Relaxed point defects in CuAlSSe (Cc)

Each is one defect in a periodic cell, named by the atoms that it adds and removes. Nearby atoms may have rearranged, and its site needn't be the most stable one. Unless it was free, the lattice is the bulk crystal's, which may come from another functional.

One interstitial Al atom (Al13Cu12S12Se12, charge +3), loosely relaxed in r2SCAN:
49
Lattice="3.826 -7.6982 5.3579 -3.826 -7.6982 -5.3579 7.7221 -3.8491 -5.4083" pbc="T T T"
S 2.816 -10.492 -9.471
Al 2.949 -8.737 -7.867
Se 4.867 -12.536 -6.73
Se 0.94 -8.688 -6.671
S 4.857 -8.734 -6.735
Al 6.76 -16.391 -5.561
Cu 4.754 -14.571 -5.415
Al 4.891 -10.559 -5.391
Cu 4.695 -6.927 -5.367
Cu 0.861 -10.74 -5.325
Al 1.022 -6.712 -5.332
S 2.901 -14.459 -4.076
Se 6.847 -14.503 -4.078
S 6.752 -10.537 -4.082
Se 6.753 -6.674 -4.105
Se 2.918 -10.574 -4.048
S -0.974 -10.549 -3.99
Se -0.958 -6.701 -4.003
S 2.873 -6.716 -4.036
Al 3.125 -12.596 -2.867
Al 6.67 -8.655 -2.848
Cu 2.764 -16.236 -2.661
Cu -1.037 -12.42 -2.665
Al -0.893 -8.689 -2.692
Cu 2.808 -8.544 -2.674
Al 2.916 -4.905 -2.671
Cu -1.023 -4.678 -2.654
Cu 6.66 -4.796 -2.619
Cu 6.591 -12.137 -2.54
Se 8.656 -12.63 -1.436
Se 1.088 -12.389 -1.365
S 8.588 -8.821 -1.361
Se 4.837 -8.667 -1.362
S 0.955 -8.611 -1.36
S 4.784 -4.825 -1.373
S 4.771 -12.582 -1.346
Se 0.97 -4.801 -1.314
Cu 4.726 -10.714 -0.051
Al 4.877 -6.668 -0.056
Cu 0.863 -14.464 0.003
Al 8.475 -10.761 -0.039
Al 1.215 -10.357 -0.008
Cu 0.896 -6.811 0.03
Al 1.04 -2.822 -0.011
Se 2.925 -6.715 1.339
Se 6.653 -10.596 1.387
S 2.944 -10.535 1.372
Al 2.975 -8.681 2.678
S 4.772 -8.645 4.05

One interstitial Al atom (Al13Cu12S12Se12, charge +2, atomic moments summing to 0.6 μB), loosely relaxed in r2SCAN:
49
Lattice="3.826 -7.6982 5.3579 -3.826 -7.6982 -5.3579 7.7221 -3.8491 -5.4083" pbc="T T T"
S 2.826 -10.585 -9.317
Cu 2.825 -12.481 -7.962
Al 2.948 -8.756 -7.873
Se 4.874 -12.57 -6.722
Se 0.942 -8.666 -6.663
S 4.859 -8.721 -6.733
Al 6.767 -16.431 -5.581
Cu 4.806 -14.646 -5.409
Al 4.893 -10.568 -5.425
Cu 4.68 -6.896 -5.384
Cu 0.859 -10.726 -5.333
Al 1.027 -6.686 -5.339
S 2.927 -14.437 -4.077
Se 2.933 -10.559 -4.077
S 6.727 -10.55 -4.101
Se 6.723 -6.68 -4.1
Se 6.866 -14.485 -4.031
S -0.98 -10.548 -3.998
Se -0.957 -6.702 -4.007
S 2.868 -6.699 -4.031
Al 3.163 -12.563 -2.849
Al 6.595 -8.674 -2.843
Cu 2.76 -16.222 -2.662
Al -0.899 -8.696 -2.694
Cu 2.765 -8.536 -2.691
Al 2.929 -4.88 -2.675
Cu -1.022 -4.679 -2.658
Cu 6.654 -12.256 -2.645
S 8.453 -8.787 -1.457
S 4.845 -12.567 -1.357
Se 8.679 -12.579 -1.407
Se 1.175 -12.398 -1.418
Se 4.76 -8.664 -1.351
S 0.937 -8.627 -1.351
Se 0.977 -4.792 -1.317
S 4.772 -4.844 -1.344
Cu 0.822 -14.45 0.036
Cu 4.733 -10.713 -0.039
Al 8.56 -10.66 -0.046
Al 1.21 -10.404 -0.026
Cu 0.894 -6.811 0.03
Al 4.876 -6.682 -0.027
Al 1.016 -2.82 0.007
Se 6.691 -10.581 1.368
S 2.939 -10.529 1.375
Se 2.919 -6.713 1.353
Al 2.97 -8.675 2.694
Cu 2.757 -4.712 2.697
S 4.77 -8.642 4.065

S in place of one Al atom (Al11Cu12S13Se12, charge +1), loosely relaxed in r2SCAN:
48
Lattice="3.826 -7.6982 5.3579 -3.826 -7.6982 -5.3579 7.7221 -3.8491 -5.4083" pbc="T T T"
S 2.904 -10.559 -9.412
Al 3.006 -8.702 -8.109
Cu 2.83 -12.401 -8.048
Se 0.958 -8.758 -6.784
Se 4.859 -12.513 -6.729
S 4.82 -8.693 -6.744
S 1.112 -6.714 -5.46
Cu 4.732 -14.556 -5.376
Cu 0.887 -10.698 -5.38
Al 4.907 -10.534 -5.399
Cu 4.765 -6.845 -5.368
Se 6.77 -14.413 -4.054
Se 2.92 -10.545 -4.067
S 6.76 -10.517 -4.089
Se 6.796 -6.721 -4.061
S 2.892 -14.398 -4.03
S -0.961 -10.557 -4.03
Se -1.018 -6.724 -3.976
S 3.049 -6.772 -3.942
Al 2.923 -12.529 -2.737
Cu -1.046 -12.398 -2.666
Cu 6.637 -12.335 -2.727
Al -0.895 -8.743 -2.669
Al 6.826 -8.698 -2.725
Al 2.979 -4.875 -2.685
Cu -1.057 -4.717 -2.681
Cu 2.833 -8.559 -2.647
S 4.799 -12.375 -1.482
Se 8.678 -12.512 -1.388
S 8.654 -8.692 -1.38
Se 0.994 -4.824 -1.359
S 4.818 -4.848 -1.355
Se 0.984 -12.519 -1.338
S 0.951 -8.711 -1.349
Se 4.864 -8.645 -1.349
Al 8.726 -10.535 -0.057
Cu 0.87 -14.574 0.034
Cu 4.703 -10.678 -0.047
Al 1.024 -10.541 -0.003
Cu 0.883 -6.863 -0.011
Al 4.876 -6.677 -0.001
Al 1.031 -2.848 -0.02
Se 6.747 -10.614 1.298
S 2.866 -10.546 1.331
Se 2.897 -6.728 1.333
Cu 6.607 -8.605 2.634
Al 2.924 -8.705 2.664
S 4.764 -8.706 4.001

Se in place of one Cu atom (Al12Cu11S12Se13, charge +1), loosely relaxed in r2SCAN:
48
Lattice="3.826 -7.6982 5.3579 -3.826 -7.6982 -5.3579 7.7221 -3.8491 -5.4083" pbc="T T T"
S 2.691 -10.523 -9.198
Al 2.988 -8.602 -8.037
Se 4.859 -12.493 -6.738
S 4.843 -8.672 -6.744
Se 1.007 -8.618 -6.699
Al 1.093 -6.609 -5.459
Cu 4.754 -14.535 -5.376
Cu 0.903 -10.678 -5.358
Al 4.924 -10.514 -5.398
Cu 4.733 -6.847 -5.379
Se -2.978 -7.61 -5.135
Se 6.797 -14.385 -4.075
S 2.897 -14.318 -4.067
Se 2.945 -10.514 -4.081
S 2.871 -6.674 -4.063
S -0.935 -10.559 -4.026
S 6.752 -10.533 -4.047
Se -0.887 -6.685 -3.992
Se 6.762 -6.73 -4.048
Cu 2.977 -16.228 -2.871
Al 2.956 -12.468 -2.725
Cu 6.724 -12.377 -2.696
Al -0.895 -8.753 -2.658
Al 6.808 -8.703 -2.709
Cu 2.805 -8.513 -2.701
Al 2.943 -4.855 -2.705
Cu -1.03 -4.635 -2.671
Cu -0.997 -12.356 -2.611
Cu 6.594 -4.764 -2.606
S 4.83 -12.492 -1.418
Se 8.77 -12.496 -1.356
Se 1.042 -12.422 -1.353
S 8.657 -8.669 -1.38
S 0.958 -8.639 -1.367
Se 4.83 -8.628 -1.37
Se 0.966 -4.879 -1.347
S 4.74 -4.831 -1.33
Cu 4.693 -10.674 -0.057
Al 1.035 -10.484 -0.058
Al 8.705 -10.496 -0.059
Cu 0.883 -6.869 0.05
Al 4.87 -6.669 -0.019
Al 1.031 -2.904 0.043
Se 6.725 -10.605 1.259
S 2.87 -10.528 1.296
Se 2.917 -6.683 1.359
Al 2.925 -8.689 2.59
S 4.954 -9.007 3.731

Se in place of one Al atom (Al11Cu12S12Se13, charge +1), loosely relaxed in r2SCAN:
48
Lattice="3.826 -7.6982 5.3579 -3.826 -7.6982 -5.3579 7.7221 -3.8491 -5.4083" pbc="T T T"
S 2.904 -10.572 -9.426
Al 3.009 -8.719 -8.122
Cu 2.833 -12.402 -8.049
Se 0.955 -8.808 -6.833
Se 4.854 -12.514 -6.716
S 4.808 -8.687 -6.736
Cu 4.731 -14.562 -5.375
Cu 0.885 -10.701 -5.375
Al 4.905 -10.529 -5.397
Cu 4.788 -6.84 -5.369
Se 1.116 -6.665 -5.434
Se 6.768 -14.42 -4.054
Se 2.913 -10.532 -4.073
S 6.762 -10.511 -4.095
Se 6.81 -6.721 -4.059
S 2.889 -14.403 -4.032
S -0.957 -10.557 -4.028
S 3.114 -6.769 -3.885
Se -1.068 -6.726 -3.942
Al 2.902 -12.522 -2.764
Cu -1.047 -12.4 -2.667
Cu 6.656 -12.338 -2.745
Al -0.904 -8.754 -2.654
Al 6.831 -8.698 -2.727
Al 2.994 -4.861 -2.662
Cu -1.068 -4.698 -2.662
Cu 2.834 -8.579 -2.62
S 4.789 -12.331 -1.529
Se 8.676 -12.517 -1.392
S 8.656 -8.695 -1.38
Se 0.993 -4.822 -1.358
Se 0.985 -12.514 -1.344
S 0.948 -8.714 -1.345
Se 4.877 -8.644 -1.343
S 4.831 -4.846 -1.342
Al 8.722 -10.54 -0.062
Cu 0.855 -14.569 0.008
Cu 4.695 -10.671 -0.042
Al 1.021 -10.543 0
Cu 0.886 -6.861 -0.013
Al 4.875 -6.68 -0.001
Al 1.038 -2.846 -0.02
Se 6.741 -10.629 1.286
S 2.864 -10.549 1.33
Se 2.897 -6.731 1.333
Cu 6.592 -8.614 2.616
Al 2.925 -8.707 2.662
S 4.767 -8.707 3.996

Cu in place of one S atom (Al12Cu13S11Se12, charge +1), relaxed in r2SCAN:
48
Lattice="3.826 -7.6982 5.3579 -3.826 -7.6982 -5.3579 7.7221 -3.8491 -5.4083" pbc="T T T"
S 2.91 -10.548 -9.425
Al 2.934 -8.7 -8.107
Cu 2.79 -12.354 -8.028
S 4.783 -8.75 -6.765
Se 4.845 -12.517 -6.75
Se 1.003 -8.628 -6.71
Cu 5.136 -6.865 -5.684
Cu 4.729 -14.552 -5.388
Cu 0.846 -10.671 -5.415
Al 4.895 -10.565 -5.397
Al 1.146 -6.656 -5.31
Se 6.753 -14.41 -4.056
Se 2.889 -10.609 -4.081
S 6.724 -10.536 -4.068
Cu 3.232 -6.998 -4.071
S 2.883 -14.389 -4.047
S -0.966 -10.546 -4.028
Se -0.895 -6.716 -4.029
Se 6.8 -6.7 -4.036
Al 2.924 -4.939 -2.772
Al 2.96 -12.581 -2.665
Cu -1.059 -12.383 -2.664
Cu 6.603 -12.371 -2.719
Al -0.911 -8.698 -2.705
Al 6.823 -8.711 -2.735
Cu -1.072 -4.687 -2.663
Cu 2.796 -8.872 -2.493
Se 8.662 -12.481 -1.415
S 8.638 -8.696 -1.381
Se 4.845 -8.606 -1.384
Se 0.974 -4.822 -1.367
S 4.752 -4.827 -1.388
Se 0.977 -12.502 -1.34
S 4.806 -12.531 -1.342
S 0.906 -8.682 -1.321
Cu 0.87 -14.542 0.005
Cu 4.698 -10.672 -0.026
Al 1.008 -10.536 0.014
Al 8.716 -10.525 -0.031
Cu 0.851 -6.823 0.01
Al 4.859 -6.631 -0.011
Al 1.049 -2.837 -0.038
Se 6.735 -10.597 1.311
S 2.858 -10.532 1.334
Se 2.888 -6.707 1.325
Cu 6.617 -8.55 2.649
Al 2.942 -8.686 2.655
S 4.773 -8.687 4.006

Cu in place of one S atom (Al12Cu13S11Se12, charge -1), relaxed in r2SCAN:
48
Lattice="3.826 -7.6982 5.3579 -3.826 -7.6982 -5.3579 7.7221 -3.8491 -5.4083" pbc="T T T"
S 2.947 -10.634 -9.523
Al 2.943 -8.835 -8.153
Se 0.926 -8.778 -6.909
S 4.842 -8.795 -6.907
Se 4.878 -12.482 -6.773
Cu 3.942 -6.887 -6.075
Al 1.422 -6.768 -5.667
Cu 4.734 -14.54 -5.445
Al 4.871 -10.519 -5.405
Cu 0.928 -10.554 -5.236
Se -0.671 -6.756 -4.158
Se 6.764 -14.509 -4.095
S 6.743 -10.533 -4.096
Se 6.614 -6.739 -4.082
S 2.934 -14.396 -4.021
S -1.01 -10.52 -3.988
Se 2.977 -10.409 -3.97
Cu 3.032 -6.911 -3.966
Al 2.968 -12.481 -2.774
Cu 6.643 -12.427 -2.787
Cu -0.972 -4.789 -2.765
Al 6.78 -8.696 -2.74
Al -0.858 -8.637 -2.728
Cu 6.617 -4.731 -2.705
Cu -1.075 -12.368 -2.628
Al 3.023 -5.164 -2.406
Cu 2.826 -7.624 -1.793
S 4.791 -12.528 -1.464
Se 8.701 -12.502 -1.482
Se 1.008 -12.517 -1.377
S 8.608 -8.746 -1.371
S 0.908 -8.728 -1.291
Se 0.933 -4.727 -1.26
Se 4.922 -8.717 -1.222
S 4.908 -4.725 -1.178
Cu 1.01 -14.549 0.009
Cu 4.769 -10.823 0.043
Al 1.029 -10.579 0.001
Al 8.674 -10.611 -0.028
Cu 0.931 -6.808 -0.011
Al 4.954 -6.652 -0.018
Al 0.93 -2.785 0.074
S 2.878 -10.566 1.317
Se 2.96 -6.71 1.338
Se 6.771 -10.86 1.38
Cu 6.541 -8.687 2.516
Al 2.974 -8.719 2.637
S 4.783 -8.705 3.996

Cu in place of one S atom (Al12Cu13S11Se12, charge -3), loosely relaxed in r2SCAN:
48
Lattice="3.826 -7.6982 5.3579 -3.826 -7.6982 -5.3579 7.7221 -3.8491 -5.4083" pbc="T T T"
S 2.894 -10.514 -9.401
Al 2.928 -8.707 -7.995
Se 4.862 -12.465 -6.707
Se 0.996 -8.558 -6.646
S 4.767 -8.592 -6.628
Cu 0.874 -10.724 -5.546
Cu 4.761 -14.506 -5.366
Al 4.89 -10.476 -5.367
Cu 4.212 -7.107 -4.818
Al 1.462 -7.02 -4.656
Se 6.847 -6.725 -4.167
S -0.903 -10.501 -4.06
Se 2.857 -10.51 -4.117
S 6.754 -10.504 -4.063
Se 6.778 -14.426 -3.997
S 2.891 -14.345 -4.049
Se -1.032 -6.718 -4.014
Al 3.179 -5.883 -3.056
Cu 2.776 -8.262 -2.984
Al 2.956 -12.46 -2.756
Cu 2.823 -16.172 -2.681
Cu -1.023 -12.346 -2.711
Al -0.879 -8.652 -2.691
Al 6.798 -8.632 -2.748
Cu 6.65 -4.746 -2.726
Cu 6.664 -12.325 -2.58
Cu -1.032 -4.751 -2.551
S 4.709 -12.475 -1.471
Se 1.156 -4.876 -1.506
Se 8.776 -12.384 -1.388
S 8.672 -8.613 -1.427
S 4.758 -4.911 -1.448
Se 0.988 -12.517 -1.35
S 0.938 -8.749 -1.3
Se 4.868 -8.683 -1.336
Cu 0.862 -6.795 -0.059
Al 4.926 -6.668 -0.083
Al 1.113 -2.959 -0.091
Cu 0.832 -14.613 -0.005
Cu 4.825 -10.741 0.016
Al 1.013 -10.56 0.036
Al 8.691 -10.422 -0.02
Cu 6.529 -12.785 0.121
S 2.877 -10.58 1.349
Se 2.949 -6.713 1.289
Se 6.826 -10.566 1.379
Al 2.969 -8.694 2.619
S 4.789 -8.741 3.981

Cu in place of one S atom (Al12Cu13S11Se12, charge -2, atomic moments summing to 0.5 μB), loosely relaxed in r2SCAN:
48
Lattice="3.826 -7.6982 5.3579 -3.826 -7.6982 -5.3579 7.7221 -3.8491 -5.4083" pbc="T T T"
S 2.946 -10.502 -9.393
Al 2.949 -8.69 -8.004
Se 4.85 -12.465 -6.729
Se 1.007 -8.591 -6.645
S 4.772 -8.582 -6.62
Cu 0.854 -10.751 -5.511
Cu 4.767 -14.499 -5.363
Al 4.88 -10.483 -5.376
Cu 4.156 -7.054 -4.84
Al 1.543 -7.044 -4.745
Se 6.756 -6.747 -4.17
S 2.891 -14.348 -4.054
S -0.954 -10.533 -4.059
Se 2.856 -10.516 -4.092
S 6.744 -10.517 -4.072
Se 6.791 -14.41 -4.008
Se -0.889 -6.75 -4.02
Al 3.103 -5.766 -2.988
Cu 2.82 -8.225 -2.926
Cu 2.816 -16.17 -2.681
Al 2.952 -12.472 -2.735
Cu -1.034 -12.376 -2.7
Al -0.891 -8.689 -2.685
Al 6.793 -8.659 -2.746
Cu 6.649 -4.745 -2.743
Cu 6.659 -12.322 -2.59
Cu -1.057 -4.749 -2.577
Se 1.118 -4.885 -1.481
S 4.754 -4.926 -1.461
S 4.718 -12.5 -1.449
Se 8.772 -12.381 -1.387
Se 4.84 -8.688 -1.359
S 8.652 -8.606 -1.419
Se 0.981 -12.522 -1.344
S 0.953 -8.75 -1.332
Al 4.912 -6.679 -0.072
Al 1.06 -2.941 -0.095
Cu 0.909 -14.592 0.023
Cu 4.821 -10.744 0.017
Al 1.025 -10.558 0.022
Al 8.742 -10.417 -0.03
Cu 0.856 -6.821 -0.05
Cu 6.548 -12.738 0.096
Se 2.934 -6.718 1.291
S 2.878 -10.569 1.352
Se 6.852 -10.565 1.358
Al 2.971 -8.689 2.627
S 4.791 -8.727 3.993

Cu in place of one S atom (Al12Cu13S11Se12, charge -4, atomic moments summing to 0.5 μB), loosely relaxed in r2SCAN:
48
Lattice="3.826 -7.6982 5.3579 -3.826 -7.6982 -5.3579 7.7221 -3.8491 -5.4083" pbc="T T T"
S 2.899 -10.517 -9.43
Cu 2.836 -12.415 -8.057
Al 2.91 -8.727 -8.024
Se 4.921 -12.454 -6.757
Se 0.957 -8.603 -6.745
S 4.757 -8.627 -6.675
Cu 0.883 -10.678 -5.497
Cu 4.763 -14.477 -5.403
Al 4.88 -10.482 -5.387
Cu 4.14 -7.192 -4.791
Al 1.59 -7.202 -4.641
S 2.897 -14.392 -4.062
Se 2.894 -10.577 -4.092
S 6.747 -10.482 -4.079
Se 6.719 -6.694 -4.139
Se 6.783 -14.434 -4.022
S -0.917 -10.462 -4.046
Se -0.973 -6.664 -4.045
Al 3.157 -5.886 -2.994
Cu 2.85 -8.299 -2.886
Al 2.98 -12.516 -2.763
Al 6.758 -8.621 -2.754
Cu -1.028 -12.317 -2.706
Al -0.783 -8.593 -2.735
Cu 6.651 -12.314 -2.623
Cu -1.039 -4.725 -2.551
S 4.728 -12.514 -1.475
Se 0.995 -12.494 -1.362
Se 8.759 -12.387 -1.423
S 8.646 -8.605 -1.442
S 4.796 -4.878 -1.392
Se 1.105 -4.77 -1.417
S 0.974 -8.72 -1.27
Se 4.88 -8.713 -1.287
Al 8.692 -10.433 -0.054
Cu 0.874 -6.745 -0.061
Al 4.928 -6.656 -0.081
Cu 0.864 -14.573 0.014
Cu 4.81 -10.795 0.022
Al 1.023 -10.545 0.032
Al 1.03 -2.885 -0.019
Cu 6.468 -12.853 0.126
Se 6.836 -10.616 1.332
Se 2.955 -6.681 1.296
S 2.875 -10.552 1.354
Al 2.969 -8.662 2.621
Cu 6.601 -8.548 2.628
S 4.775 -8.697 3.989

Cu in place of one Se atom (Al12Cu13S12Se11, charge -1), relaxed in r2SCAN:
48
Lattice="3.826 -7.6982 5.3579 -3.826 -7.6982 -5.3579 7.7221 -3.8491 -5.4083" pbc="T T T"
S 2.981 -10.677 -9.388
Cu 2.962 -12.49 -7.98
S 4.63 -8.686 -6.927
Se 4.987 -12.608 -6.599
Se 0.964 -8.757 -6.573
Al 4.854 -10.478 -5.541
Cu 4.752 -6.917 -5.504
Al 1.056 -6.712 -5.388
Cu 0.876 -10.802 -5.278
Cu 4.643 -15.53 -4.609
Cu 6.589 -14.291 -4.262
S 6.717 -10.479 -4.172
Se 2.957 -10.572 -4.059
Se 6.764 -6.741 -4.103
S 2.936 -6.648 -4.103
S 2.784 -14.351 -3.994
S -0.983 -10.542 -3.976
Se -0.905 -6.686 -4.017
Al 6.441 -16.314 -3.02
Cu 6.76 -12.271 -2.799
Al 6.836 -8.708 -2.752
Cu 2.904 -8.498 -2.781
Cu 2.875 -16.245 -2.68
Al 2.933 -12.508 -2.66
Al -0.852 -8.664 -2.66
Al 2.977 -4.846 -2.723
Cu -1.136 -4.612 -2.671
Cu -0.977 -12.392 -2.603
S 4.889 -12.624 -1.479
S 1.067 -8.598 -1.465
Se 8.72 -12.523 -1.431
Se 4.878 -8.667 -1.378
S 8.653 -8.74 -1.382
S 4.818 -4.869 -1.378
Se 0.99 -4.75 -1.39
Se 1.022 -12.353 -1.243
Cu 4.799 -10.781 -0.1
Cu 0.875 -6.815 -0.061
Cu 0.896 -14.475 -0.032
Al 8.829 -10.564 -0.024
Al 4.837 -6.69 -0.032
Al 1.047 -2.804 -0.004
Al 0.956 -10.24 0.17
Se 6.799 -10.574 1.282
S 2.978 -10.5 1.281
Se 2.88 -6.702 1.335
Al 2.991 -8.707 2.649
S 4.806 -8.66 4.015

Cu in place of one Se atom (Al12Cu13S12Se11, charge -3), loosely relaxed in r2SCAN:
48
Lattice="3.826 -7.6982 5.3579 -3.826 -7.6982 -5.3579 7.7221 -3.8491 -5.4083" pbc="T T T"
S 2.981 -10.665 -9.386
Cu 2.939 -12.433 -7.926
S 4.703 -8.695 -6.841
Se 1.14 -8.647 -6.765
Se 4.988 -12.605 -6.577
Al 4.862 -10.458 -5.479
Cu 0.906 -10.624 -5.39
Cu 4.752 -6.928 -5.431
Al 1.02 -6.718 -5.428
Cu 4.573 -15.6 -4.642
Cu 6.146 -13.884 -4.512
S 6.674 -10.414 -4.103
S 2.894 -6.667 -4.075
Se 6.786 -6.673 -4.076
S 2.745 -14.372 -4
Se 2.931 -10.607 -4.049
S -0.939 -10.513 -4.01
Se -0.913 -6.729 -4.005
Al 6.765 -16.063 -3.459
Cu 7.65 -12.401 -3.505
Al 6.77 -8.658 -2.751
Cu 2.769 -8.531 -2.75
Cu 2.91 -16.272 -2.652
Al 2.958 -4.856 -2.718
Al 2.881 -12.54 -2.624
Cu -0.982 -12.362 -2.628
Al -0.798 -8.677 -2.612
Cu -1.067 -4.676 -2.588
S 8.607 -8.744 -1.475
S 4.793 -12.609 -1.421
S 1.02 -8.773 -1.355
Se 4.818 -8.636 -1.366
S 4.789 -4.845 -1.358
Se 8.728 -12.48 -1.348
Se 1.03 -4.816 -1.302
Se 0.975 -12.383 -1.223
Cu 0.871 -14.51 -0.051
Cu 4.732 -10.779 -0.076
Al 8.836 -10.468 0.021
Cu 0.831 -6.963 0.004
Al 4.795 -6.677 -0.006
Al 1.067 -2.814 0.009
Al 0.726 -10.583 0.718
Se 6.764 -10.584 1.282
S 2.985 -10.555 1.376
Se 2.855 -6.726 1.37
Al 2.958 -8.746 2.689
S 4.83 -8.701 4.005

Cu in place of one Se atom (Al12Cu13S12Se11, charge -2, atomic moments summing to 0.5 μB), relaxed in r2SCAN:
48
Lattice="3.826 -7.6982 5.3579 -3.826 -7.6982 -5.3579 7.7221 -3.8491 -5.4083" pbc="T T T"
S 2.991 -10.701 -9.343
Cu 2.975 -12.5 -7.922
S 4.614 -8.696 -6.894
Se 5.004 -12.645 -6.552
Se 0.954 -8.734 -6.611
Al 4.834 -10.487 -5.528
Cu 4.74 -6.893 -5.519
Al 1.015 -6.704 -5.394
Cu 0.864 -10.772 -5.318
Cu 4.597 -15.604 -4.607
Cu 6.521 -14.259 -4.271
S 6.654 -10.443 -4.151
Se 2.926 -10.616 -4.061
S 2.912 -6.664 -4.11
Se 6.733 -6.698 -4.103
S 2.784 -14.343 -3.964
S -0.989 -10.518 -4.003
Se -0.929 -6.691 -3.995
Cu 7.737 -12.366 -3.556
Al 6.427 -16.304 -3.082
Al 6.801 -8.68 -2.775
Cu 2.928 -8.532 -2.827
Cu 2.835 -16.276 -2.688
Al -0.86 -8.67 -2.656
Al 2.947 -4.887 -2.708
Al 2.892 -12.514 -2.585
Cu -0.986 -12.351 -2.628
Cu -1.132 -4.642 -2.607
S 8.623 -8.708 -1.48
S 1.085 -8.617 -1.523
S 4.82 -12.635 -1.436
Se 8.7 -12.42 -1.351
Se 4.867 -8.677 -1.358
S 4.798 -4.886 -1.365
Se 0.984 -4.791 -1.332
Se 0.956 -12.303 -1.182
Cu 4.749 -10.816 -0.075
Cu 0.872 -14.466 -0.015
Cu 0.874 -6.9 -0.002
Al 4.852 -6.703 -0.01
Al 1.019 -2.8 0.002
Al 8.797 -10.378 0.097
Al 0.968 -10.131 0.257
Se 6.721 -10.624 1.328
S 2.975 -10.534 1.34
Se 2.9 -6.703 1.357
Al 2.925 -8.717 2.691
S 4.78 -8.662 4.026

Cu in place of one Se atom (Al12Cu13S12Se11, charge -4, atomic moments summing to 0.5 μB), relaxed in r2SCAN:
48
Lattice="3.826 -7.6982 5.3579 -3.826 -7.6982 -5.3579 7.7221 -3.8491 -5.4083" pbc="T T T"
S 3.064 -10.702 -9.314
Cu 2.962 -12.478 -7.886
Se 1.116 -8.663 -6.775
S 4.694 -8.662 -6.837
Se 5.018 -12.599 -6.57
Al 4.866 -10.446 -5.502
Cu 4.726 -6.838 -5.49
Cu 0.916 -10.652 -5.422
Al 1.023 -6.739 -5.429
Cu 4.62 -15.58 -4.666
Cu 6.12 -13.796 -4.353
Se 2.934 -10.643 -4.069
S -0.936 -10.489 -4.061
S 6.666 -10.416 -4.123
S 2.889 -6.723 -4.07
Se 6.756 -6.649 -4.108
S 2.772 -14.399 -4.033
Se -0.907 -6.722 -4.004
Al 6.698 -16.087 -3.495
Cu 7.728 -12.354 -3.431
Al 6.801 -8.637 -2.805
Cu 2.885 -16.296 -2.69
Cu -0.936 -12.356 -2.715
Cu 2.769 -8.592 -2.749
Al 2.926 -4.912 -2.709
Al 2.886 -12.584 -2.639
Al -0.8 -8.681 -2.636
Cu -1.066 -4.678 -2.564
S 8.644 -8.673 -1.608
S 4.786 -12.624 -1.413
S 1.005 -8.809 -1.369
Se 4.847 -8.677 -1.391
S 4.78 -4.892 -1.366
Se 0.98 -12.402 -1.252
Se 1.018 -4.839 -1.264
Se 8.729 -12.318 -1.239
Cu 0.879 -14.52 -0.062
Cu 4.727 -10.801 -0.052
Cu 0.832 -7.012 0.004
Al 4.814 -6.729 -0.021
Al 1.042 -2.797 -0.008
Al 8.867 -10.214 0.187
Al 0.69 -10.544 0.777
Se 6.726 -10.667 1.336
Se 2.873 -6.753 1.334
S 2.972 -10.569 1.393
Al 2.862 -8.746 2.698
S 4.79 -8.704 3.975

Cu in place of one Al atom (Al11Cu13S12Se12, charge -2), relaxed in r2SCAN:
48
Lattice="3.826 -7.6982 5.3579 -3.826 -7.6982 -5.3579 7.7221 -3.8491 -5.4083" pbc="T T T"
S 2.904 -10.557 -9.439
Cu 2.828 -12.387 -8.051
Al 2.898 -8.737 -8.041
Se 4.862 -12.513 -6.708
Se 0.99 -8.651 -6.727
S 4.792 -8.693 -6.743
Cu 4.741 -14.57 -5.373
Cu 0.886 -10.652 -5.42
Al 4.873 -10.511 -5.396
Cu 4.718 -6.855 -5.354
Cu 1.112 -6.632 -5.367
Se 6.781 -14.448 -4.055
S 6.751 -10.511 -4.098
Se 6.807 -6.721 -4.073
S 2.889 -14.384 -4.034
Se 2.912 -10.561 -4.043
S -0.949 -10.538 -4.012
Se -0.921 -6.733 -4.034
S 2.92 -6.717 -4.008
Cu 2.84 -16.273 -2.709
Al 3.032 -12.529 -2.68
Cu -1.029 -12.391 -2.664
Cu 6.618 -12.351 -2.74
Al 6.814 -8.696 -2.731
Al -0.909 -8.638 -2.718
Cu 2.811 -8.519 -2.656
Al 2.991 -4.925 -2.745
Cu -1.084 -4.751 -2.689
S 4.817 -12.536 -1.403
Se 8.682 -12.516 -1.403
S 8.652 -8.717 -1.386
Se 1.004 -4.793 -1.373
Se 1.01 -12.532 -1.349
S 0.936 -8.723 -1.347
Se 4.875 -8.654 -1.344
S 4.803 -4.843 -1.347
Cu 4.678 -10.746 -0.051
Cu 0.897 -14.599 0.045
Al 1.013 -10.562 -0.01
Al 8.707 -10.559 -0.034
Cu 0.883 -6.842 -0.037
Al 4.901 -6.673 -0.025
Al 1.066 -2.836 -0.018
S 2.858 -10.556 1.329
Se 6.734 -10.613 1.293
Se 2.911 -6.738 1.322
Al 2.936 -8.724 2.665
S 4.783 -8.71 3.983
